Relaxed structures: R-3m RbLuSe2(10-14) on I41/amd ZrSiO4(110)

3 cells of RbLuSe2(10-14) on 4 of ZrSiO4(110), with [20-2-1] along [1-10]; the film is strained by +1.5% and −2.9% in the plane and +0.2% along its normal. The learned potential PET-MAD placed the film on the substrate, for up to three pairs of terminations. DFT then relaxed up to 6 Å on each side of the interface, with the rest of the substrate held and the rest of the film rigid, and the same atoms of each slab alone.

The interface (18 Lu, 128 O, 18 Rb, 36 Se, 32 Si and 32 Zr atoms), relaxed in r2SCAN+rVV10:
264
Lattice="-7.8639 5.0422 0 -6.466 -10.0844 0 0 0 50.4" pbc="T T F"
O -7.819 -8.991 7.071
O -7.415 -6.146 7.056
O -10.134 -3.949 7.071
O -4.586 -3.949 7.071
O -9.73 -1.104 7.056
O -4.182 -1.104 7.056
O -6.901 1.093 7.071
O -6.497 3.938 7.056
Si -7.623 -7.564 7.859
Si -9.939 -2.522 7.859
Si -4.391 -2.522 7.859
Si -6.706 2.52 7.859
Zr -11.558 -5.044 8.102
Zr -6.01 -5.044 8.102
Zr -8.325 -0.002 8.102
Zr -2.777 -0.002 8.102
O -8.977 -7.848 8.801
O -6.281 -7.268 8.816
O -11.292 -2.806 8.801
O -5.744 -2.806 8.801
O -8.597 -2.226 8.816
O -3.048 -2.226 8.816
O -8.059 2.237 8.801
O -5.364 2.816 8.816
O -10.111 -5.456 9.511
O -4.563 -5.456 9.511
O -13.009 -4.624 9.502
O -7.46 -4.624 9.502
O -6.878 -0.414 9.511
O -1.33 -0.414 9.511
O -9.776 0.418 9.502
O -4.227 0.418 9.502
Zr -4.85 -7.562 10.33
Zr -7.165 -2.52 10.33
Zr -1.617 -2.52 10.33
Zr -3.932 2.522 10.33
Si -8.783 -5.042 10.358
Si -3.234 -5.042 10.358
Si -5.55 0.001 10.358
Si -0.001 0.001 10.358
O -6.602 -8.723 11.218
O -8.642 -6.405 11.213
O -8.917 -3.68 11.218
O -3.369 -3.68 11.218
O -10.957 -1.363 11.213
O -5.409 -1.363 11.213
O -5.684 1.362 11.218
O -7.724 3.679 11.213
O -11.416 -6.407 11.813
O -5.868 -6.407 11.813
O -11.694 -3.678 11.811
O -6.145 -3.678 11.811
O -8.183 -1.365 11.813
O -2.635 -1.365 11.813
O -8.461 1.364 11.811
O -2.912 1.364 11.811
Zr -7.624 -7.563 12.679
Si -11.556 -5.042 12.679
Si -6.007 -5.042 12.679
Zr -9.939 -2.521 12.679
Zr -4.391 -2.521 12.679
Si -8.323 0 12.679
Si -2.774 0 12.679
Zr -6.706 2.521 12.679
O -12.86 -5.481 13.54
O -7.311 -5.481 13.54
O -10.251 -4.604 13.54
O -4.703 -4.604 13.54
O -9.627 -0.438 13.54
O -4.079 -0.438 13.54
O -7.018 0.438 13.54
O -1.47 0.438 13.54
O -6.154 -8.002 14.153
O -9.094 -7.125 14.153
O -8.469 -2.959 14.153
O -2.921 -2.959 14.153
O -11.409 -2.083 14.153
O -5.861 -2.083 14.153
O -5.236 2.083 14.153
O -8.176 2.959 14.153
Si -4.849 -7.563 15.014
Zr -8.781 -5.042 15.014
Zr -3.233 -5.042 15.014
Si -7.165 -2.521 15.014
Si -1.616 -2.521 15.014
Zr -5.548 0 15.014
Zr 0 0 15.014
Si -3.932 2.521 15.014
O -10.544 -6.195 15.875
O -4.995 -6.195 15.875
O -12.567 -3.889 15.875
O -7.019 -3.889 15.875
O -7.311 -1.153 15.875
O -1.762 -1.153 15.875
O -9.334 1.153 15.875
O -3.786 1.153 15.875
O -7.478 -8.932 16.488
O -7.77 -6.195 16.488
O -9.793 -3.889 16.488
O -4.245 -3.889 16.488
O -10.085 -1.153 16.488
O -4.537 -1.153 16.488
O -6.56 1.153 16.488
O -6.852 3.889 16.488
Si -7.624 -7.563 17.349
Zr -11.556 -5.042 17.349
Zr -6.007 -5.042 17.349
Si -9.939 -2.521 17.349
Si -4.391 -2.521 17.349
Zr -8.323 0 17.349
Zr -2.774 0 17.349
Si -6.706 2.521 17.349
O -8.928 -8.002 18.211
O -6.319 -7.125 18.211
O -11.243 -2.96 18.211
O -5.695 -2.959 18.211
O -8.635 -2.083 18.211
O -3.086 -2.083 18.211
O -8.011 2.083 18.211
O -5.402 2.959 18.211
O -10.086 -5.481 18.823
O -4.537 -5.481 18.823
O -13.025 -4.604 18.823
O -7.477 -4.604 18.823
O -6.853 -0.438 18.823
O -1.304 -0.438 18.823
O -9.793 0.438 18.823
O -4.244 0.438 18.823
Zr -4.849 -7.563 19.685
Si -8.781 -5.042 19.685
Si -3.233 -5.042 19.685
Zr -7.165 -2.521 19.685
Zr -1.617 -2.521 19.685
Si -5.548 0 19.685
Si 0 0 19.685
Zr -3.932 2.521 19.685
O -8.63 -6.408 20.547
O -8.912 -3.677 20.547
O -10.947 -1.362 20.539
O -7.732 3.665 20.53
O -6.609 -8.723 20.551
O -3.377 -3.692 20.578
O -5.406 -1.37 20.56
O -5.691 1.368 20.551
O -11.407 -6.406 21.139
O -11.708 -3.679 21.124
O -8.216 -1.332 21.149
O -2.893 1.334 21.139
O -5.84 -6.398 21.151
O -6.126 -3.679 21.173
O -2.616 -1.387 21.188
O -8.479 1.368 21.154
Zr -7.617 -7.579 22.012
Si -11.607 -5.046 21.984
Si -5.986 -5.046 22.019
Zr -9.928 -2.502 21.98
Si -8.342 0.021 22.035
Si -2.759 -0.01 22.027
Zr -6.745 2.531 22.037
Zr -4.367 -2.526 22.066
O -12.964 -5.48 22.772
O -6.982 0.417 22.841
O -7.316 -5.481 22.855
O -10.294 -4.594 22.852
O -4.704 -4.626 22.949
O -4.103 -0.434 22.857
O -1.476 0.413 22.931
O -9.628 -0.351 22.959
O -9.105 -7.223 23.439
O -8.498 -2.832 23.446
O -11.376 -2.076 23.392
O -6.141 -7.902 23.464
O -5.294 2.232 23.529
O -5.827 -2.229 23.563
O -8.193 2.766 23.572
O -2.958 -2.818 23.668
Zr -8.816 -5.064 24.18
Si -12.612 -2.643 24.31
Zr -5.552 -0.011 24.253
Zr -6.446 -10 24.359
Si -10.393 -7.56 24.429
Zr -3.28 -5.071 24.376
Si -7.213 -2.519 24.446
Si -9.458 2.498 24.606
O -12.516 -4.109 24.953
O -7.066 -1.081 25.224
O -4.118 1.112 25.24
O -10.183 -6.171 25.289
O -7.501 -3.911 25.288
O -4.603 -6.465 25.378
O -1.183 -1.216 25.52
O -9.779 1.124 25.505
Se -7.36 -8.224 26.519
Lu -4.836 -7.213 27.546
Se -5.243 -4.476 27.488
Rb -8.89 -4.787 27.734
Se -3.419 -1.244 27.661
Lu -2.635 -3.875 27.82
Se -10.016 -1.625 27.788
Lu -0.746 -0.671 27.766
Rb -4.411 2.071 27.803
Rb -6.72 -1.462 27.886
Se -12.331 -4.968 27.979
Se -7.773 1.758 27.995
Se -5.001 -7.202 30.426
Se -2.752 -3.907 30.596
Se -0.716 -0.496 30.565
Lu -12.316 -4.905 30.723
Rb -6.13 -4.055 30.731
Lu -10.127 -1.577 30.74
Rb -8.35 -7.44 30.758
Rb -4.061 -0.758 30.833
Lu -7.928 1.796 30.786
Se -9.563 -4.299 30.969
Se -7.422 -0.943 31.028
Se -5.228 2.443 31.021
Se -12.343 -4.874 33.586
Se -10.188 -1.512 33.586
Se -8.032 1.849 33.586
Rb -5.696 -6.782 33.816
Lu -9.626 -4.259 33.815
Rb -3.54 -3.421 33.816
Lu -7.471 -0.898 33.815
Rb -1.385 -0.06 33.816
Lu -5.316 2.463 33.815
Se -9.065 -7.008 34.043
Se -6.91 -3.647 34.043
Se -4.755 -0.286 34.043
Se -9.698 -4.198 36.643
Se -7.542 -0.836 36.643
Se -5.387 2.525 36.643
Lu -9.136 -6.945 36.872
Rb -13.069 -4.426 36.872
Lu -6.981 -3.584 36.872
Rb -10.914 -1.065 36.872
Lu -4.826 -0.222 36.872
Rb -8.759 2.297 36.872
Se -6.42 -6.333 37.1
Se -4.264 -2.971 37.1
Se -2.109 0.39 37.1
Se -9.213 -6.904 39.741
Se -7.058 -3.543 39.741
Se -4.902 -0.181 39.741
Lu -6.511 -6.262 39.95
Lu -4.356 -2.9 39.95
Lu -2.2 0.461 39.95
Se -5.904 -9.023 40.021
Se -3.749 -5.662 40.021
Rb -10.379 -3.788 39.975
Se -1.593 -2.3 40.021
Rb -8.223 -0.427 39.975
Rb -6.068 2.935 39.975
Lu -5.844 -9.062 42.716
Lu -3.689 -5.7 42.716
Lu -1.533 -2.339 42.716
Se -6.451 -6.305 42.781
Se -4.295 -2.943 42.781
Se -2.14 0.418 42.781
Se -11.116 -3.31 43.242
Se -8.961 0.052 43.242
Se -6.805 3.413 43.242
Rb -9.835 -6.507 43.269
Rb -7.68 -3.146 43.269
Rb -5.524 0.216 43.269

The strained slab of R-3m RbLuSe2(10-14) alone (18 Lu, 18 Rb and 36 Se atoms), relaxed in r2SCAN+rVV10:
72
Lattice="-7.8639 5.0422 0 -6.466 -10.0844 0 0 0 30.24" pbc="T T F"
Se -7.643 -7.927 7.237
Rb -8.944 -4.722 7.2
Se -5.488 -4.566 7.237
Rb -6.789 -1.36 7.2
Se -3.333 -1.204 7.237
Rb -4.633 2.002 7.2
Se -12.335 -4.919 7.69
Se -10.179 -1.558 7.69
Se -8.024 1.804 7.69
Lu -5.053 -7.216 7.761
Lu -2.897 -3.855 7.761
Lu -0.742 -0.493 7.761
Se -4.998 -7.25 10.443
Se -2.843 -3.889 10.443
Se -0.688 -0.527 10.443
Rb -8.401 -7.441 10.502
Lu -12.267 -4.961 10.528
Rb -6.245 -4.079 10.502
Lu -10.112 -1.6 10.528
Rb -4.09 -0.718 10.502
Lu -7.957 1.762 10.528
Se -9.577 -4.315 10.722
Se -7.421 -0.954 10.722
Se -5.266 2.408 10.722
Se -12.35 -4.899 13.359
Se -10.194 -1.537 13.359
Se -8.039 1.824 13.359
Rb -5.702 -6.808 13.588
Lu -9.633 -4.285 13.588
Rb -3.547 -3.446 13.588
Lu -7.478 -0.923 13.588
Rb -1.391 -0.085 13.588
Lu -5.322 2.438 13.588
Se -9.072 -7.034 13.816
Se -6.916 -3.672 13.816
Se -4.761 -0.311 13.816
Se -9.704 -4.223 16.416
Se -7.549 -0.862 16.416
Se -5.394 2.5 16.416
Lu -9.143 -6.971 16.645
Rb -13.076 -4.451 16.645
Lu -6.988 -3.609 16.645
Rb -10.921 -1.09 16.645
Lu -4.832 -0.248 16.645
Rb -8.765 2.272 16.645
Se -6.426 -6.358 16.873
Se -4.271 -2.997 16.873
Se -2.116 0.365 16.873
Se -9.219 -6.929 19.514
Se -7.064 -3.568 19.514
Se -4.909 -0.206 19.514
Lu -6.518 -6.287 19.723
Rb -10.385 -3.814 19.748
Lu -4.362 -2.926 19.723
Rb -8.23 -0.452 19.748
Lu -2.207 0.436 19.723
Rb -6.075 2.909 19.748
Se -5.911 -9.049 19.794
Se -3.755 -5.687 19.794
Se -1.6 -2.326 19.794
Lu -5.851 -9.087 22.489
Lu -3.695 -5.726 22.489
Lu -1.54 -2.364 22.489
Se -6.457 -6.33 22.554
Se -4.302 -2.969 22.554
Se -2.147 0.393 22.554
Rb -9.842 -6.532 23.042
Se -11.123 -3.335 23.015
Rb -7.686 -3.171 23.042
Se -8.967 0.027 23.015
Rb -5.531 0.19 23.042
Se -6.812 3.388 23.015
